Relaxed surfaces of YNiAl5 (P4/mmm)

Miller indices refer to the conventional cell with roughly a = 4.2 Å, c = 6.8 Å. A slab's termination, or an adsorbate's site, needn't be the most stable one. Unless it was free, the lattice is the bulk crystal's, which may come from another functional.

A (001) slab with H added as an adsorbate (Al20HNi4Y4), relaxed in RPBE with the first 18 atoms held:
29
Lattice="6.0183 0 0 0 6.0183 0 0 0 26.9706" pbc="T T F"
Y 0 0 6.338
Y 3.009 3.009 6.338
Al 3.009 0 6.676
Al 0 3.009 6.676
Al 1.506 1.504 8.515
Al 4.515 1.506 8.515
Al 1.504 4.513 8.515
Al 4.513 4.515 8.515
Ni 0 0 9.848
Ni 3.009 3.009 9.848
Al 1.505 1.505 11.174
Al 4.514 1.505 11.174
Al 1.505 4.514 11.174
Al 4.514 4.514 11.174
Y 0 0 13.297
Al 3.009 0 13.297
Al 0 3.009 13.297
Y 3.009 3.009 13.297
Al 1.036 1.973 15.544
Al 4.982 4.045 15.544
Al 4.047 1.038 15.607
Al 1.971 4.98 15.607
Ni 0 0 16.758
Ni 3.009 3.009 16.758
Al 1.993 1.016 17.768
Al 5.102 2.093 17.802
Al 0.917 3.926 17.802
Al 4.025 5.002 17.768
H 3.009 0 18.836

A (001) slab with H added as an adsorbate (Al20HNi4Y4), relaxed in RPBE with the first 20 atoms held:
29
Lattice="6.0183 0 0 0 6.0183 0 0 0 26.9706" pbc="T T F"
Al 2.037 0.972 6.517
Al 5.046 2.037 6.517
Al 0.972 3.981 6.517
Al 3.981 5.046 6.517
Ni 0 0 7.68
Ni 3.009 3.009 7.68
Al 4.249 1.24 8.942
Al 1.24 1.769 8.942
Al 4.778 4.249 8.942
Al 1.769 4.778 8.942
Y 0 0 11.174
Al 3.009 0 11.174
Al 0 3.009 11.174
Y 3.009 3.009 11.174
Al 1.505 1.505 13.297
Al 4.514 1.505 13.297
Al 1.505 4.514 13.297
Al 4.514 4.514 13.297
Ni 0 0 14.622
Ni 3.009 3.009 14.622
Al 1.503 1.506 15.934
Al 4.507 1.487 15.966
Al 1.522 4.521 15.966
Al 4.562 4.466 15.955
Al 6.003 3.024 17.799
Al 3.075 5.952 17.842
Y 0.083 0.04 18.161
Y 2.97 2.926 18.161
H 2.015 0.994 18.98

A (001) slab with H added as an adsorbate (Al20HNi4Y4), relaxed in RPBE with the first 20 atoms held:
29
Lattice="6.0183 0 0 0 6.0183 0 0 0 26.9706" pbc="T T F"
Al 2.037 0.972 6.517
Al 5.046 2.037 6.517
Al 0.972 3.981 6.517
Al 3.981 5.046 6.517
Ni 0 0 7.68
Ni 3.009 3.009 7.68
Al 4.249 1.24 8.942
Al 1.24 1.769 8.942
Al 4.778 4.249 8.942
Al 1.769 4.778 8.942
Y 0 0 11.174
Al 3.009 0 11.174
Al 0 3.009 11.174
Y 3.009 3.009 11.174
Al 1.505 1.505 13.297
Al 4.514 1.505 13.297
Al 1.505 4.514 13.297
Al 4.514 4.514 13.297
Ni 0 0 14.622
Ni 3.009 3.009 14.622
Al 1.508 1.501 15.948
Al 4.516 1.504 15.969
Al 1.505 4.512 15.969
Al 4.516 4.511 15.968
Al 5.969 3.059 17.801
Al 3.063 5.965 17.803
Y 0.09 0.086 18.226
Y 2.923 2.919 18.226
H 1.537 1.472 19.2

A (001) slab with H added as an adsorbate (Al20HNi4Y4), relaxed in RPBE with the first 18 atoms held:
29
Lattice="6.0183 0 0 0 6.0183 0 0 0 26.9706" pbc="T T F"
Y 0 0 6.338
Y 3.009 3.009 6.338
Al 3.009 0 6.676
Al 0 3.009 6.676
Al 1.506 1.504 8.515
Al 4.515 1.506 8.515
Al 1.504 4.513 8.515
Al 4.513 4.515 8.515
Ni 0 0 9.848
Ni 3.009 3.009 9.848
Al 1.505 1.505 11.174
Al 4.514 1.505 11.174
Al 1.505 4.514 11.174
Al 4.514 4.514 11.174
Y 0 0 13.297
Al 3.009 0 13.297
Al 0 3.009 13.297
Y 3.009 3.009 13.297
Al 4.061 1.079 15.59
Al 1.069 1.959 15.591
Al 4.934 4.041 15.577
Al 1.961 4.937 15.568
Ni 0.015 5.99 16.686
Ni 3.003 3.005 16.836
Al 2.057 0.837 17.8
Al 5.14 1.983 17.839
Al 0.815 3.942 17.795
Al 4.01 5.152 17.824
H 2.734 3.544 18.28
